Relaxed surfaces of Ca3CO5 (Pnma)

Miller indices refer to the conventional cell with roughly a = 9.1 Å, b = 6.8 Å, c = 6.4 Å. A slab's termination, or an adsorbate's site, needn't be the most stable one. Unless it was free, the lattice is the bulk crystal's, which may come from another functional.

A (100) slab (8 C, 24 Ca and 40 O atoms), relaxed in r2SCAN with the first 36 atoms held:
72
Lattice="6.4416 0 0 0 6.8307 0 0 0 32.3813" pbc="T T F"
C 1.301 1.708 12.074
O 2.002 0.557 12.398
O 2.002 2.858 12.398
Ca 2.418 5.123 12.686
O 0.083 1.708 12.762
Ca 4.023 1.708 13.049
O 6.359 5.123 12.972
O 4.439 3.972 13.336
O 4.439 6.274 13.336
C 5.141 5.123 13.66
Ca 0.49 0.135 14.554
Ca 0.49 3.281 14.554
O 2.026 5.123 14.983
O 5.397 5.123 15.069
O 2.176 1.708 15.229
O 5.247 1.708 15.315
Ca 3.711 3.55 15.744
Ca 3.711 6.696 15.744
C 1.92 1.708 16.638
O 1.218 0.557 16.962
O 1.218 2.858 16.962
Ca 0.802 5.123 17.25
O 3.138 1.708 17.326
O 3.304 5.123 17.536
Ca 5.639 1.708 17.612
O 5.223 3.972 17.9
O 5.223 6.274 17.9
C 4.522 5.123 18.224
Ca 2.731 0.135 19.118
Ca 2.731 3.281 19.118
O 1.195 5.123 19.547
O 4.265 5.123 19.633
O 1.045 1.708 19.793
O 4.416 1.708 19.879
Ca 5.951 3.55 20.307
Ca 5.951 6.696 20.307
O 1.02 0.603 7.827
O 1.02 2.813 7.827
C 1.669 1.708 7.901
O 2.928 1.708 8.182
Ca 0.719 5.123 8.232
Ca 5.274 1.708 8.484
O 3.2 5.123 8.501
O 5.162 3.98 8.826
O 5.162 6.266 8.826
C 4.421 5.123 9.088
Ca 2.73 0.078 10.014
Ca 2.73 3.338 10.014
O 1.132 5.123 10.433
O 4.204 5.123 10.594
O 1.048 1.708 10.664
O 4.397 1.708 10.688
Ca 5.922 3.56 11.176
Ca 5.922 6.686 11.176
C 1.302 1.708 21.206
O 2.009 0.552 21.507
O 2.009 2.863 21.507
Ca 2.382 5.123 21.816
O 0.095 1.708 21.903
Ca 4.016 1.708 22.101
O 6.367 5.123 22.167
O 4.428 3.974 22.436
O 4.428 6.272 22.436
C 5.123 5.123 22.809
Ca 0.497 0.159 23.783
Ca 0.497 3.257 23.783
O 2.128 5.123 24.187
O 5.313 5.123 24.222
O 2.15 1.708 24.402
O 5.199 1.708 24.425
Ca 3.64 0.018 24.651
Ca 3.64 3.398 24.651

A (011) slab (12 C, 36 Ca and 60 O atoms), relaxed in r2SCAN:
108
Lattice="9.1277 0 0 0 9.389 0 0 0 28.629" pbc="T T F"
O 3.766 3.381 7.415
O 0.798 8.076 7.415
O 2.199 0.415 7.582
C 3.575 4.629 7.608
O 2.365 5.11 7.582
C 0.989 9.324 7.608
Ca 1.274 2.935 7.74
Ca 3.29 7.63 7.74
O 0.036 0.737 7.942
O 4.528 5.431 7.942
O 8.712 4.196 8.417
O 4.979 8.89 8.417
Ca 4.455 1.632 8.941
Ca 6.516 4.475 8.925
Ca 0.109 6.327 8.941
Ca 7.176 9.17 8.925
O 6.621 1.98 9.426
O 7.07 6.674 9.426
O 1.958 2.576 9.869
O 2.606 7.271 9.869
Ca 1.701 0.298 10.184
Ca 2.863 4.992 10.184
Ca 8.782 3.001 10.333
Ca 4.91 7.696 10.333
O 4.618 3.537 10.785
O 9.073 8.232 10.785
O 4.034 0.496 10.958
O 0.53 5.191 10.958
O 8.705 0.974 11.455
O 6.744 4.179 11.472
O 4.986 5.669 11.455
O 6.947 8.874 11.472
Ca 6.194 1.775 11.674
C 5.335 4.35 11.666
Ca 7.497 6.47 11.674
C 8.357 9.044 11.666
C 3.744 0.098 12.254
Ca 2.889 2.653 12.267
C 0.82 4.792 12.254
Ca 1.674 7.347 12.267
O 2.329 0.257 12.453
O 0.485 3.472 12.501
O 2.235 4.952 12.453
O 4.079 8.166 12.501
O 5.038 3.946 12.984
O 8.654 8.641 12.984
O 4.438 0.916 13.137
O 0.126 5.611 13.137
Ca 0.188 1.497 13.72
Ca 4.376 6.191 13.72
Ca 7.428 4.174 13.812
Ca 6.264 8.869 13.812
O 7.028 1.762 13.999
O 6.664 6.456 13.999
O 2.464 2.383 14.63
O 2.1 7.077 14.63
Ca 1.7 4.665 14.817
Ca 2.864 9.359 14.817
Ca 4.752 2.648 14.909
Ca 8.94 7.342 14.909
O 9.002 3.228 15.492
O 4.689 7.923 15.492
O 0.474 0.198 15.645
O 4.09 4.893 15.645
O 5.049 0.673 16.128
O 8.643 5.367 16.128
O 6.893 3.887 16.176
O 6.798 8.582 16.176
Ca 7.453 1.492 16.362
C 8.308 4.047 16.375
Ca 6.238 6.186 16.362
C 5.384 8.741 16.375
Ca 1.631 2.369 16.955
C 3.793 4.489 16.963
Ca 2.933 7.064 16.955
C 0.771 9.184 16.963
O 4.141 3.17 17.174
O 2.383 4.66 17.157
O 0.423 7.865 17.174
O 2.181 9.354 17.157
O 8.598 3.648 17.671
O 5.094 8.343 17.671
O 0.055 0.607 17.844
O 4.509 5.302 17.844
Ca 4.218 1.143 18.296
Ca 0.346 5.838 18.296
Ca 6.264 3.847 18.445
Ca 7.427 8.541 18.445
O 6.522 1.568 18.76
O 7.17 6.263 18.76
O 2.057 2.165 19.203
O 2.506 6.859 19.203
Ca 9.019 2.512 19.688
Ca 2.612 4.364 19.704
Ca 4.672 7.207 19.688
Ca 1.952 9.058 19.704
O 0.415 4.643 20.212
O 4.148 9.338 20.212
O 4.599 3.408 20.687
O 9.092 8.102 20.687
Ca 5.838 1.209 20.889
Ca 7.854 5.904 20.889
O 6.763 3.729 21.047
C 5.553 4.21 21.021
O 6.929 8.424 21.047
C 8.139 8.904 21.021
O 8.33 0.763 21.214
O 5.361 5.458 21.214

A (111) slab (12 C, 36 Ca and 60 O atoms), relaxed in r2SCAN:
108
Lattice="9.389 0 0 4.4195 10.2605 0 0 0 27.9963" pbc="T T F"
O 12.511 7.996 7.589
C 4.27 8.14 8.11
O 4.807 9.331 8.242
Ca 1.522 1.764 8.397
Ca 7.22 8.508 8.421
O 9.375 9.449 8.507
O 4.9 7.137 8.631
O 5.61 1.374 8.754
O 8.216 6.613 8.819
Ca 11.685 9.977 8.808
Ca 4.425 3.363 8.939
O 2.085 3.849 8.855
O 8.76 1.931 9.03
O 3.415 0.797 9.05
C 4.756 0.386 9.182
Ca 8.66 4.472 9.249
Ca 11.951 6.163 9.242
O 6.467 4.096 9.379
Ca 6.299 6.058 10.322
Ca 9.347 7.871 10.281
C 9.048 1.667 10.351
O 11.829 8.177 10.443
O 0.992 1.237 10.52
O 5.071 0.144 10.572
O 4.025 5.263 10.738
O 6.978 8.497 10.682
O 8.213 0.634 10.818
Ca 6.486 2.383 10.829
Ca 4.672 8.987 10.822
O 10.306 5.695 10.939
O 8.867 2.825 11.14
O 4.183 3.02 11.258
Ca 1.774 3.514 11.386
Ca 2.932 0.417 11.453
O 8.156 5.782 11.725
C 4.354 4.361 11.751
C 9.477 5.902 12.07
O 5.641 4.517 12.209
Ca 12.049 6.749 12.447
Ca 10.893 9.835 12.356
O 9.69 7.245 12.565
O 4.943 7.436 12.666
O 3.474 4.55 12.828
Ca 7.329 7.766 13.003
O 5.609 9.618 12.977
Ca 9.145 1.314 13.077
O 6.768 1.728 13.148
O 9.845 5.011 13.061
O 8.697 10.065 13.231
O 2.069 2.047 13.286
O 12.838 9.027 13.33
Ca 7.585 4.173 13.38
C 4.769 8.603 13.458
Ca 4.465 2.379 13.614
Ca 4.924 5.741 14.382
C 9.039 9.777 14.539
Ca 1.804 3.947 14.616
O 7.32 6.073 14.71
O 10.359 9.353 14.667
O 12.01 6.392 14.848
O 5.112 8.316 14.765
O 8.933 3.109 14.935
Ca 9.633 6.806 14.919
Ca 2.06 0.354 14.993
O 8.199 8.762 15.019
O 5.915 3.57 15.169
O 4.446 0.684 15.33
O 9.088 0.875 15.431
Ca 6.728 1.37 15.549
Ca 12.305 8.546 15.64
O 3.748 3.603 15.787
C 9.301 2.218 15.927
C 5.035 3.759 16.246
O 1.233 2.338 16.271
Ca 6.457 7.703 16.543
Ca 7.615 4.606 16.61
O 5.206 5.1 16.738
O 9.911 5.295 16.856
O 8.472 2.425 17.057
Ca 2.903 5.737 17.167
O 10.565 7.486 17.178
Ca 9.136 9.394 17.174
O 5.364 2.857 17.258
O 6.83 9.883 17.314
O 4.318 7.976 17.424
O 8.397 6.883 17.476
C 9.73 6.453 17.645
O 11.368 10.203 17.553
Ca 9.431 0.249 17.715
Ca 3.09 2.062 17.674
O 2.922 4.024 18.618
Ca 10.118 3.648 18.748
Ca 6.827 1.957 18.755
C 4.633 7.734 18.814
O 5.973 7.323 18.946
O 10.018 6.189 18.966
O 7.304 4.271 19.142
Ca 4.964 4.757 19.058
O 1.173 1.507 19.177
O 3.778 6.746 19.242
Ca 11.513 8.403 19.189
O 4.489 0.983 19.366
O 4.433 8.932 19.489
Ca 7.867 6.356 19.599
Ca 6.588 9.872 19.575
O 9.001 9.05 19.755
C 9.539 10.241 19.886
O 6.267 0.124 20.407
